Relaxed structures from a DFT study of an interstitial O2 molecule in amorphous InGaZnO4 (cooled at 3 K/ps)

They can include metastable forms and reference structures, such as a clean host or a free molecule. Learned potentials proposed many of the starting structures, and made any amorphous part.

A periodic cell (Ga24In24O98Zn24, net moment 2 μB), relaxed in r2SCAN:
170
Lattice="12.9457 0 0 0 12.9457 0 0 0 12.9457" pbc="T T T"
Zn 3.375 7.926 0.03
Zn 3.481 4.879 0.053
O 2.289 6.307 0.102
In 11.17 8.367 0.138
O 5.499 1.182 0.262
Zn 1.005 2.422 0.263
O 5.23 7.802 0.335
O 12.447 6.632 0.535
Ga 4.664 12.451 0.695
O 5.169 4.292 0.82
O 9.526 7.353 0.798
In 2.27 10.434 0.817
Ga 9.8 0.573 0.911
Ga 12.032 4.834 0.971
Zn 12.367 11.466 1.004
O 7.651 9.913 1.344
Zn 7.13 2.271 1.398
In 6.343 5.873 1.439
O 12.32 9.521 1.391
In 4.22 2.425 1.567
Ga 9.485 3.722 1.603
Zn 5.796 9.301 1.59
O 4.371 10.756 1.587
O 10.904 12.393 1.816
Ga 8.652 8.485 1.914
In 1.191 6.817 1.96
O 2.428 8.593 1.963
O 1.178 11.671 2.048
O 0.881 1.916 2.089
O 7.876 4.443 2.093
O 3.814 0.428 2.165
O 9.117 1.902 2.159
O 0.586 4.852 2.187
O 7.094 12.56 2.205
O 7.121 7.57 2.342
O 10.982 4.295 2.427
Zn 1.949 0.449 2.638
O 8.091 12.103 2.716
O 5.972 2.282 2.896
Ga 1.217 3.408 3.082
O 3.096 3.459 3.107
O 3.034 6.271 3.082
Ga 11.875 9.151 3.115
O 9.944 9.051 3.199
O 12.796 7.603 3.435
Ga 3.304 8.052 3.528
O 4.949 8.855 3.521
O 5.701 5.614 3.555
Zn 4.494 10.843 3.591
Zn 11.047 12.141 3.668
Ga 3.985 4.904 3.849
Zn 1.066 11.268 4.014
Ga 5.757 0.908 4.07
In 7.661 4.66 4.137
O 12.21 10.642 4.127
Zn 9.263 1.664 4.257
Zn 11.385 4.32 4.314
In 6.524 7.63 4.356
O 5.729 12.041 4.417
O 1.343 0.236 4.615
O 0.138 3.347 4.603
O 8.448 6.565 4.554
Ga 9.313 9.653 4.843
O 2.887 10.903 4.754
O 9.474 3.542 4.866
O 11.045 0.72 4.989
O 7.497 1.04 5.028
O 7.492 9.468 5.047
O 9.459 11.504 4.98
O 4.275 1.382 5.065
O 2.364 7.974 5.077
In 0.389 7.061 5.349
O 11.394 5.944 5.429
Zn 7.387 11.883 5.445
In 0.159 1.605 5.665
O 3.949 4.479 5.654
Ga 9.756 6.744 5.818
O 6.793 4.124 5.86
In 3.079 12.792 5.909
O 10.022 8.559 6.143
Ga 3.836 2.744 6.246
O 5.999 7.359 6.336
Ga 10.419 12.425 6.314
Zn 6.832 2.264 6.412
In 2.164 9.585 6.379
O 0.257 8.75 6.54
Ga 9.406 3.818 6.741
O 2.246 1.935 6.775
In 5.505 5.403 6.881
O 0.868 5.701 6.861
In 7.072 9.104 7.104
O 11.463 11.186 7.143
O 11.173 3.561 7.242
O 9.139 5.6 7.17
O 1.834 11.506 7.2
O 7.653 11.336 7.279
Zn 11.966 5.321 7.39
O 5.21 2.485 7.506
O 8.271 2.7 7.647
O 9.9 0.565 7.671
O 12.816 1.071 7.713
In 11.519 9.102 7.652
O 4.35 12.738 7.707
O 3.052 8.45 7.901
In 2.075 6.595 8.198
O 11.434 7.026 8.213
O 5.556 9.871 8.245
Zn 11.117 1.973 8.345
O 3.852 5.552 8.264
Zn 6.063 11.75 8.279
In 0.014 11.933 8.381
O 7.993 8.1 8.638
Zn 3.067 11.721 8.747
In 1.601 1.79 8.802
O 6.44 5.315 8.84
Ga 4.965 1.383 9.014
In 8.369 6.048 9.065
Ga 4.357 8.864 9.118
O 0.199 10.042 9.318
In 9.277 12.467 9.311
Ga 7.72 2.829 9.362
O 10.433 9.334 9.463
O 1.581 12.666 9.666
O 3.395 1.735 9.822
Ga 4.874 5.714 9.752
O 1.341 3.55 9.893
O 5.748 12.815 9.916
Ga 11.233 7.132 10.011
Ga 8.671 9.135 10.004
O 3.51 10.294 10.017
O 11.338 12.39 10.011
O 8.708 4.19 10.104
O 1.904 7.305 10.099
O 8.573 1.311 10.246
O 6.125 2.49 10.193
O 11.39 2.596 10.194
O 8.267 10.993 10.243
O 5.043 7.536 10.297
Zn 1.677 9.283 10.327
O 12.302 5.621 10.454
O 9.51 6.91 10.637
Ga 12.671 3.842 10.713
In 11.692 10.421 10.864
Zn 3.052 3.184 10.98
Zn 4.682 11.436 11.037
O 4.427 4.666 11.162
O 12.178 8.214 11.238
Zn 11.831 0.849 11.28
In 9.623 2.912 11.516
O 7.556 8.849 11.494
Ga 1.544 12.586 11.543
In 6.877 0.784 11.622
O 0.717 1.234 11.739
In 0.737 6.696 11.675
Ga 6.271 7.619 11.743
Zn 6.185 3.941 11.899
O 7.013 5.949 12.242
O 2.065 9.067 12.228
O 0.244 11.383 12.167
Zn 9.007 6.069 12.34
O 10.206 10.117 12.329
In 8.098 10.776 12.444
O 5.977 11.631 12.399
O 3.132 12.073 12.387
O 7.668 2.78 12.557
O 12.881 3.915 12.55
O 10.744 1.594 12.692
O 8.443 12.817 12.843
O 2.874 3.01 12.926
O 10.064 4.492 12.933

A periodic cell (Ga24In24O98Zn24, net moment 2 μB), relaxed in HSE06:
170
Lattice="12.9457 0 0 0 12.9457 0 0 0 12.9457" pbc="T T T"
Zn 3.491 4.883 0.034
Zn 3.364 7.92 0.046
O 2.28 6.303 0.104
In 11.174 8.371 0.131
O 5.499 1.184 0.25
Zn 1.016 2.434 0.263
O 5.228 7.82 0.325
O 12.456 6.633 0.543
Ga 4.652 12.462 0.681
O 5.174 4.302 0.822
O 9.535 7.367 0.782
In 2.298 10.438 0.834
Ga 9.798 0.569 0.902
Ga 12.041 4.839 0.982
Zn 12.368 11.452 1.009
O 7.648 9.883 1.305
Zn 7.131 2.266 1.398
In 6.364 5.856 1.449
O 12.292 9.513 1.398
In 4.22 2.429 1.559
Ga 9.485 3.719 1.605
Zn 5.788 9.307 1.576
O 4.368 10.771 1.591
O 10.909 12.409 1.817
Ga 8.652 8.478 1.907
In 1.192 6.814 1.971
O 2.429 8.583 1.968
O 1.184 11.653 2.048
O 3.781 0.447 2.119
O 0.886 1.932 2.09
O 7.882 4.433 2.121
O 9.116 1.9 2.151
O 0.583 4.859 2.206
O 7.121 12.487 2.177
O 7.136 7.547 2.345
O 10.981 4.297 2.422
Zn 1.929 0.448 2.628
O 8.105 12.084 2.71
O 5.955 2.253 2.88
Ga 1.224 3.412 3.088
O 3.101 3.471 3.098
O 3.022 6.274 3.117
Ga 11.864 9.141 3.119
O 9.935 9.044 3.201
O 12.806 7.609 3.445
Ga 3.303 8.053 3.535
O 4.949 8.85 3.513
O 5.704 5.612 3.553
Zn 4.494 10.838 3.604
Zn 11.041 12.131 3.67
Ga 3.99 4.905 3.854
Zn 1.068 11.266 4.015
Ga 5.757 0.912 4.082
O 12.211 10.635 4.116
In 7.673 4.68 4.155
Zn 9.261 1.675 4.263
Zn 11.399 4.328 4.309
In 6.527 7.629 4.344
O 5.749 12.045 4.382
O 1.339 0.232 4.619
O 0.139 3.325 4.603
O 8.451 6.567 4.573
Ga 9.311 9.643 4.849
O 2.89 10.913 4.777
O 9.475 3.549 4.877
O 11.04 0.708 5.002
O 7.49 1.054 5.029
O 9.462 11.492 4.993
O 4.267 1.364 5.068
O 2.354 8.012 5.075
O 7.5 9.434 5.05
O 11.407 5.951 5.427
In 0.393 7.095 5.359
Zn 7.382 11.888 5.44
In 0.155 1.589 5.657
O 3.963 4.461 5.654
Ga 9.77 6.747 5.822
O 6.79 4.148 5.863
In 3.061 12.793 5.92
O 10.054 8.556 6.129
Ga 3.843 2.729 6.247
O 5.981 7.36 6.31
Ga 10.417 12.415 6.327
Zn 6.849 2.291 6.417
In 2.16 9.594 6.395
O 0.255 8.774 6.545
Ga 9.425 3.827 6.749
O 2.249 1.931 6.775
In 5.495 5.42 6.874
O 0.883 5.745 6.863
In 7.044 9.097 7.095
O 9.16 5.605 7.177
O 11.463 11.187 7.161
O 7.605 11.299 7.249
O 1.817 11.507 7.203
O 11.181 3.571 7.253
Zn 11.984 5.333 7.381
O 5.216 2.457 7.497
O 9.901 0.547 7.69
O 12.822 1.068 7.701
O 8.288 2.713 7.652
In 11.517 9.103 7.654
O 4.334 12.723 7.702
O 3.043 8.458 7.909
In 2.082 6.61 8.212
O 11.46 7.036 8.22
Zn 11.129 1.975 8.341
O 3.854 5.575 8.263
O 5.555 9.842 8.266
Zn 6.04 11.728 8.273
In 0.011 11.933 8.389
O 8.013 8.103 8.603
Zn 3.046 11.725 8.75
In 1.604 1.787 8.789
O 6.437 5.348 8.823
Ga 4.969 1.374 9.012
In 8.366 6.05 9.054
Ga 4.343 8.862 9.133
O 0.195 10.059 9.338
Ga 7.725 2.818 9.364
In 9.308 12.493 9.357
O 10.441 9.321 9.466
Ga 4.879 5.721 9.747
O 1.565 12.681 9.668
O 3.395 1.737 9.794
O 1.325 3.517 9.899
O 5.749 12.813 9.908
Ga 11.239 7.127 10.01
Ga 8.668 9.148 9.967
O 3.505 10.299 10.015
O 11.347 12.394 10.023
O 8.685 4.189 10.11
O 1.891 7.308 10.109
O 6.13 2.477 10.18
O 11.379 2.605 10.2
O 8.291 11.001 10.228
O 8.57 1.314 10.258
O 5.039 7.535 10.304
Zn 1.672 9.289 10.35
O 12.316 5.619 10.462
O 9.517 6.88 10.613
Ga 12.666 3.839 10.722
In 11.684 10.42 10.862
Zn 3.057 3.169 10.971
Zn 4.676 11.447 11.038
O 4.434 4.662 11.146
O 12.176 8.204 11.245
Zn 11.836 0.866 11.291
In 9.609 2.922 11.52
O 7.553 8.853 11.452
Ga 1.529 12.575 11.546
In 6.874 0.778 11.626
In 0.731 6.694 11.682
Ga 6.272 7.629 11.748
O 0.717 1.22 11.767
Zn 6.187 3.944 11.901
O 2.082 9.095 12.246
O 0.22 11.388 12.16
O 7.011 5.965 12.26
Zn 9.009 6.076 12.331
O 10.208 10.112 12.317
In 8.104 10.765 12.425
O 5.974 11.638 12.397
O 3.123 12.07 12.38
O 7.662 2.775 12.555
O 12.867 3.914 12.558
O 10.717 1.599 12.682
O 8.449 12.801 12.828
O 2.884 3.018 12.919
O 10.044 4.486 12.936

A periodic cell (Ga24In24O98Zn24, charge -1, net moment 1 μB), relaxed in r2SCAN:
170
Lattice="12.9457 0 0 0 12.9457 0 0 0 12.9457" pbc="T T T"
Zn 3.479 4.926 0.009
O 2.26 6.324 0.104
Zn 3.366 7.932 0.075
O 5.471 1.206 0.201
In 11.18 8.39 0.164
Zn 1.031 2.432 0.253
O 5.234 7.818 0.319
O 12.417 6.617 0.553
Ga 4.757 12.451 0.735
O 5.156 4.377 0.789
O 9.514 7.394 0.786
In 2.283 10.456 0.822
Ga 9.794 0.541 0.916
Ga 12.004 4.808 0.981
Zn 12.413 11.5 1.031
Zn 7.103 1.898 1.338
O 7.669 9.964 1.344
In 6.345 5.93 1.423
O 12.353 9.54 1.4
In 4.266 2.522 1.545
Ga 9.406 3.738 1.54
Zn 5.829 9.307 1.58
O 4.397 10.764 1.595
O 10.933 12.413 1.826
Ga 8.662 8.533 1.918
In 1.167 6.806 1.964
O 2.404 8.608 1.975
O 0.983 1.889 2.071
O 9.056 1.911 2.1
O 7.917 4.612 2.075
O 1.237 11.725 2.053
O 0.554 4.837 2.201
O 4.004 0.482 2.285
O 7.11 7.639 2.324
O 10.943 4.205 2.395
O 6.807 12.877 2.44
Zn 2.088 0.466 2.679
O 5.999 2.412 2.866
O 3.018 6.285 3.039
O 7.799 12.216 3.028
Ga 1.218 3.393 3.08
O 3.097 3.492 3.084
Ga 11.899 9.164 3.126
O 9.967 9.067 3.193
O 12.793 7.599 3.444
O 5.679 5.666 3.535
O 4.923 8.815 3.509
Ga 3.254 8.055 3.556
Zn 4.489 10.759 3.584
Zn 11.097 12.199 3.684
Ga 3.971 4.938 3.835
Ga 5.557 0.857 3.85
Zn 8.744 1.773 4.046
Zn 1.084 11.289 4.023
In 7.597 4.679 4.097
O 12.245 10.644 4.129
Zn 11.356 4.195 4.299
In 6.528 7.655 4.345
O 8.423 6.571 4.522
O 1.586 0.203 4.625
O 0.144 3.283 4.591
O 2.84 10.709 4.707
O 5.337 12.058 4.692
O 9.395 3.47 4.815
Ga 9.331 9.709 4.827
O 7.277 1.028 5.003
O 4.25 1.489 5.045
O 7.501 9.511 4.984
O 9.548 11.543 4.986
O 11.441 0.559 5.11
O 2.356 7.862 5.125
Zn 7.314 11.904 5.287
O 11.364 5.881 5.388
In 0.358 6.999 5.353
O 3.92 4.543 5.639
In 0.337 1.533 5.688
O 6.77 4.146 5.843
Ga 9.74 6.724 5.772
In 3.372 12.627 5.791
O 10.006 8.548 6.106
Ga 3.756 2.8 6.234
O 6.005 7.396 6.327
Ga 10.54 12.421 6.323
Zn 6.665 2.266 6.362
In 2.131 9.529 6.383
O 0.226 8.698 6.544
Ga 9.319 3.764 6.694
O 2.169 2.1 6.823
In 5.49 5.435 6.861
O 0.811 5.675 6.906
O 9.098 5.569 7.112
In 7.081 9.155 7.065
O 11.083 3.55 7.227
O 7.6 11.336 7.155
O 1.908 11.482 7.169
O 11.442 11.142 7.265
Zn 11.894 5.29 7.382
O 5.117 2.561 7.52
O 8.173 2.64 7.579
In 11.48 9.064 7.639
O 9.933 0.565 7.653
O 4.382 12.775 7.705
O 12.858 1.034 7.777
O 3.025 8.436 7.937
In 2.052 6.569 8.214
O 11.359 6.994 8.209
O 5.544 9.89 8.212
Zn 11.162 1.966 8.312
O 3.85 5.566 8.262
Zn 6.097 11.771 8.25
In 0.085 11.898 8.382
O 8.007 8.127 8.6
Zn 3.104 11.72 8.721
In 1.607 1.797 8.836
O 6.447 5.344 8.809
Ga 4.948 1.399 8.994
In 8.385 6.055 9.019
Ga 4.37 8.874 9.101
Ga 7.72 2.813 9.313
O 0.235 10.022 9.344
In 9.349 12.477 9.303
O 10.465 9.265 9.506
Ga 4.892 5.722 9.735
O 1.633 12.638 9.684
O 3.399 1.722 9.857
O 1.349 3.575 9.919
O 5.743 12.81 9.898
O 8.718 4.171 10.042
Ga 11.203 7.172 10.013
Ga 8.674 9.135 9.991
O 3.533 10.301 10.016
O 11.375 12.38 10.042
O 1.886 7.271 10.122
O 8.586 1.306 10.221
O 6.135 2.478 10.164
O 11.4 2.59 10.187
O 8.31 11.004 10.211
O 5.053 7.546 10.278
Zn 1.718 9.26 10.333
O 12.253 5.623 10.455
O 9.476 6.913 10.624
Ga 12.662 3.849 10.713
In 11.73 10.418 10.878
Zn 3.074 3.205 10.973
O 4.456 4.671 11.143
Zn 4.671 11.456 11.051
Zn 11.847 0.858 11.293
O 12.181 8.207 11.266
In 9.611 2.904 11.491
O 7.545 8.886 11.476
In 6.874 0.788 11.556
Ga 1.58 12.592 11.555
O 0.739 1.239 11.73
In 0.699 6.66 11.68
Ga 6.273 7.639 11.722
Zn 6.214 3.961 11.935
O 7.019 5.976 12.22
O 2.114 9.101 12.23
O 0.285 11.389 12.193
Zn 9.008 6.094 12.339
O 10.227 10.145 12.337
In 8.115 10.802 12.443
O 5.996 11.643 12.39
O 3.167 12.113 12.436
O 7.672 2.775 12.57
O 12.884 3.92 12.553
O 10.723 1.583 12.689
O 2.892 3.042 12.92
O 10.053 4.502 12.892
O 8.411 12.844 12.852

A periodic cell (Ga24In24O98Zn24, charge -1, net moment 1 μB), relaxed in HSE06:
170
Lattice="12.9457 0 0 0 12.9457 0 0 0 12.9457" pbc="T T T"
O 2.255 6.32 0.103
Zn 3.358 7.926 0.096
O 5.473 1.203 0.189
In 11.183 8.394 0.158
Zn 1.044 2.436 0.254
O 5.234 7.832 0.311
O 12.43 6.618 0.56
Ga 4.752 12.455 0.724
O 5.159 4.388 0.789
O 9.526 7.404 0.775
In 2.303 10.459 0.835
Ga 9.784 0.539 0.908
Ga 12.021 4.814 0.993
Zn 12.41 11.489 1.041
Zn 7.093 1.913 1.32
O 7.67 9.933 1.306
In 6.362 5.915 1.434
O 12.325 9.533 1.406
In 4.265 2.524 1.538
Ga 9.411 3.743 1.546
Zn 5.827 9.31 1.565
O 4.395 10.771 1.596
O 10.932 12.433 1.829
Ga 8.665 8.525 1.914
In 1.172 6.801 1.974
O 2.403 8.601 1.981
O 1.006 1.899 2.073
O 9.043 1.916 2.087
O 7.92 4.6 2.105
O 1.244 11.711 2.053
O 0.557 4.841 2.217
O 3.996 0.489 2.259
O 7.123 7.621 2.326
O 10.947 4.212 2.39
O 6.806 12.841 2.473
Zn 2.085 0.46 2.68
O 5.982 2.393 2.843
Ga 1.231 3.395 3.085
O 3.107 3.508 3.071
O 3.012 6.29 3.062
Ga 11.889 9.151 3.128
O 7.758 12.168 3.056
O 9.96 9.06 3.197
O 5.685 5.67 3.534
O 12.804 7.601 3.453
O 4.923 8.812 3.502
Ga 3.253 8.058 3.563
Zn 4.479 10.753 3.589
Zn 11.095 12.188 3.691
Ga 5.542 0.862 3.848
Ga 3.98 4.943 3.836
Zn 8.704 1.81 4.031
Zn 1.086 11.285 4.026
In 7.614 4.72 4.121
O 12.249 10.633 4.114
Zn 11.377 4.203 4.293
In 6.53 7.663 4.334
O 8.432 6.589 4.541
O 1.594 0.194 4.631
O 0.151 3.26 4.585
O 2.839 10.705 4.726
O 5.313 12.068 4.686
O 9.388 3.483 4.819
Ga 9.333 9.704 4.835
O 7.255 1.045 4.993
O 4.222 1.484 5.033
O 7.512 9.481 4.99
O 9.564 11.532 5.002
O 11.469 0.532 5.13
O 2.348 7.886 5.126
Zn 7.294 11.92 5.289
O 11.378 5.888 5.387
In 0.362 7.028 5.364
O 3.929 4.536 5.635
In 0.348 1.518 5.685
O 6.762 4.176 5.842
Ga 9.758 6.73 5.779
In 3.376 12.618 5.786
O 10.039 8.547 6.097
Ga 3.752 2.793 6.228
O 5.989 7.399 6.302
Ga 10.556 12.409 6.337
Zn 6.674 2.297 6.357
In 2.128 9.531 6.397
O 0.226 8.715 6.553
Ga 9.339 3.769 6.697
O 2.156 2.123 6.821
In 5.476 5.455 6.853
O 0.826 5.713 6.909
O 9.121 5.572 7.116
In 7.059 9.146 7.057
O 7.553 11.311 7.124
O 11.094 3.555 7.234
O 1.896 11.476 7.172
O 11.45 11.136 7.289
Zn 11.913 5.298 7.375
O 5.113 2.533 7.501
O 8.187 2.65 7.571
In 11.481 9.062 7.645
O 9.944 0.546 7.67
O 4.369 12.758 7.694
O 12.87 1.027 7.776
O 3.025 8.439 7.939
In 2.059 6.584 8.225
O 11.387 7 8.217
O 5.555 9.86 8.24
Zn 6.076 11.747 8.248
Zn 11.178 1.966 8.308
O 3.85 5.585 8.261
In 0.09 11.896 8.392
O 8.031 8.131 8.566
Zn 3.085 11.724 8.721
In 1.609 1.8 8.821
O 6.442 5.381 8.79
Ga 4.949 1.387 8.98
In 8.382 6.054 9.005
Ga 4.359 8.87 9.115
Ga 7.728 2.794 9.305
In 9.38 12.497 9.341
O 0.234 10.039 9.371
O 10.471 9.254 9.509
Ga 4.895 5.729 9.73
O 1.624 12.648 9.69
O 3.398 1.721 9.826
O 1.337 3.543 9.933
O 5.735 12.803 9.891
O 8.696 4.164 10.036
Ga 11.208 7.161 10.016
Ga 8.672 9.149 9.958
O 3.53 10.304 10.011
O 6.139 2.455 10.133
O 1.874 7.279 10.126
O 11.381 12.383 10.061
O 8.582 1.303 10.226
O 11.39 2.601 10.194
O 8.333 11.013 10.198
O 5.049 7.544 10.287
Zn 1.716 9.27 10.355
O 12.273 5.622 10.471
O 9.481 6.879 10.6
Ga 12.659 3.846 10.727
In 11.723 10.419 10.879
Zn 3.083 3.186 10.963
O 4.464 4.665 11.127
Zn 4.663 11.465 11.053
Zn 11.847 0.877 11.304
O 12.174 8.197 11.273
O 7.546 8.888 11.438
In 6.865 0.784 11.548
In 9.594 2.914 11.49
Ga 1.564 12.577 11.56
In 0.699 6.67 11.686
Ga 6.275 7.649 11.727
O 0.735 1.22 11.761
Zn 6.215 3.976 11.937
O 7.018 5.991 12.237
O 2.134 9.123 12.247
O 0.267 11.384 12.194
Zn 9.011 6.101 12.331
O 10.228 10.141 12.328
In 8.118 10.794 12.427
O 5.992 11.641 12.388
O 3.158 12.111 12.434
O 7.655 2.771 12.546
O 12.866 3.907 12.567
O 10.688 1.585 12.676
O 8.402 12.832 12.846
O 2.906 3.044 12.912
O 10.027 4.493 12.893
Zn 3.485 4.925 12.938

A periodic cell (Ga24In24O98Zn24, charge -2), relaxed in r2SCAN:
170
Lattice="12.9457 0 0 0 12.9457 0 0 0 12.9457" pbc="T T T"
Zn 3.471 4.934 0.006
O 2.268 6.349 0.094
Zn 3.353 7.967 0.073
In 11.179 8.388 0.142
Zn 1.046 2.4 0.21
O 5.583 1.248 0.318
O 5.226 7.824 0.318
O 12.432 6.627 0.553
O 5.159 4.376 0.762
O 9.517 7.377 0.759
Ga 9.803 0.548 0.908
In 2.496 10.553 0.856
Ga 12.038 4.814 0.972
Zn 12.472 11.495 1.041
Ga 5.344 12.46 1.138
O 7.687 9.957 1.324
Zn 7.118 2.107 1.408
In 6.357 5.925 1.401
O 12.325 9.543 1.388
In 4.277 2.536 1.547
Ga 9.452 3.767 1.536
Zn 5.867 9.251 1.629
O 4.549 10.806 1.701
O 10.968 12.428 1.808
Ga 8.675 8.526 1.889
O 1.047 1.858 2.032
O 9.073 1.95 2.028
O 7.911 4.586 2.008
In 1.188 6.828 1.955
O 2.453 8.648 1.992
O 1.301 11.735 2.048
O 0.598 4.836 2.163
O 7.119 7.631 2.307
O 4.126 0.547 2.4
O 10.982 4.217 2.391
O 6.747 0.089 2.492
Zn 2.179 0.466 2.691
O 6.038 2.629 3.003
Ga 1.207 3.372 3.047
O 3.006 6.291 3.04
O 3.089 3.486 3.075
Ga 11.904 9.154 3.114
O 9.974 9.033 3.177
O 7.941 12.481 3.193
O 12.813 7.598 3.438
O 5.656 5.636 3.504
Ga 3.26 8.055 3.582
O 4.954 8.757 3.552
Zn 4.579 10.685 3.712
Zn 11.1 12.173 3.659
Ga 3.949 4.931 3.828
Ga 5.568 0.954 3.914
Zn 8.642 1.473 3.941
In 7.434 4.409 4.016
Zn 1.117 11.281 4.007
O 12.276 10.632 4.105
Zn 11.288 4.084 4.316
In 6.573 7.542 4.345
O 0.126 3.234 4.548
O 8.372 6.364 4.463
O 1.63 0.187 4.627
O 2.852 10.663 4.714
O 9.313 3.309 4.75
Ga 9.316 9.682 4.802
O 5.321 12.076 4.751
O 7.503 9.431 4.958
O 9.581 11.5 4.983
O 11.497 0.499 5.099
O 7.149 1.102 5.125
O 4.215 1.519 5.099
O 2.352 7.83 5.146
O 11.351 5.828 5.339
In 0.346 6.964 5.346
Zn 7.323 11.988 5.266
O 3.903 4.555 5.636
In 0.356 1.509 5.684
Ga 9.694 6.638 5.673
In 3.406 12.611 5.809
O 6.778 4.171 5.907
O 10.002 8.464 6.03
Ga 3.708 2.826 6.277
O 5.981 7.394 6.322
Ga 10.573 12.389 6.306
In 2.121 9.512 6.391
Zn 6.588 2.308 6.47
Ga 9.244 3.711 6.608
O 0.221 8.661 6.552
O 2.116 2.146 6.858
In 5.46 5.45 6.872
O 0.778 5.665 6.925
In 7.04 9.17 7.032
O 11.038 3.507 7.13
O 9.119 5.526 7.084
O 7.567 11.344 7.128
O 11.456 11.091 7.238
O 1.938 11.47 7.171
Zn 11.833 5.255 7.337
O 9.918 0.545 7.6
O 5.039 2.623 7.597
O 8.156 2.626 7.614
In 11.43 9.009 7.581
O 12.837 1.012 7.766
O 4.389 12.802 7.75
O 3.006 8.457 7.97
In 2.009 6.597 8.228
O 11.346 6.957 8.199
O 5.51 9.909 8.183
Zn 11.138 1.959 8.266
O 3.816 5.598 8.262
Zn 6.102 11.773 8.304
In 0.084 11.87 8.357
O 7.997 8.133 8.554
O 6.428 5.371 8.819
Zn 3.115 11.718 8.75
In 1.568 1.785 8.868
Ga 4.922 1.401 9.038
In 8.385 6.056 8.967
Ga 4.355 8.92 9.129
Ga 7.715 2.831 9.341
In 9.307 12.487 9.26
O 0.257 10.027 9.369
O 10.459 9.244 9.46
O 1.604 12.636 9.648
Ga 4.865 5.757 9.73
O 3.368 1.707 9.898
O 1.347 3.606 9.896
Ga 11.195 7.162 9.999
Ga 8.667 9.121 9.961
O 11.328 12.374 9.976
O 5.733 12.822 9.963
O 11.389 2.595 10.145
O 8.71 4.199 10.053
O 1.883 7.294 10.147
O 3.565 10.339 10.069
O 8.584 1.315 10.211
O 6.123 2.496 10.189
O 8.294 10.992 10.163
O 5.034 7.57 10.283
Zn 1.733 9.3 10.387
O 12.231 5.612 10.463
O 9.455 6.926 10.59
Ga 12.657 3.834 10.7
In 11.691 10.419 10.834
Zn 3.06 3.232 10.958
O 4.435 4.697 11.132
O 12.173 8.196 11.248
Zn 4.584 11.61 11.221
Zn 11.822 0.809 11.266
O 7.527 8.891 11.443
In 9.631 2.914 11.483
Ga 1.51 12.586 11.52
In 6.906 0.822 11.598
O 0.723 1.283 11.632
In 0.685 6.642 11.673
Ga 6.26 7.65 11.717
Zn 6.213 3.979 11.892
O 0.108 11.505 12.134
O 7.012 5.987 12.203
Zn 9.007 6.084 12.301
O 2.117 9.183 12.283
O 10.186 10.088 12.272
In 8.125 10.79 12.414
O 3.051 12.117 12.389
O 7.685 2.807 12.529
O 12.91 3.923 12.538
O 6.053 11.685 12.467
O 10.742 1.58 12.663
O 8.463 12.823 12.808
O 2.905 3.046 12.911
O 10.087 4.519 12.876
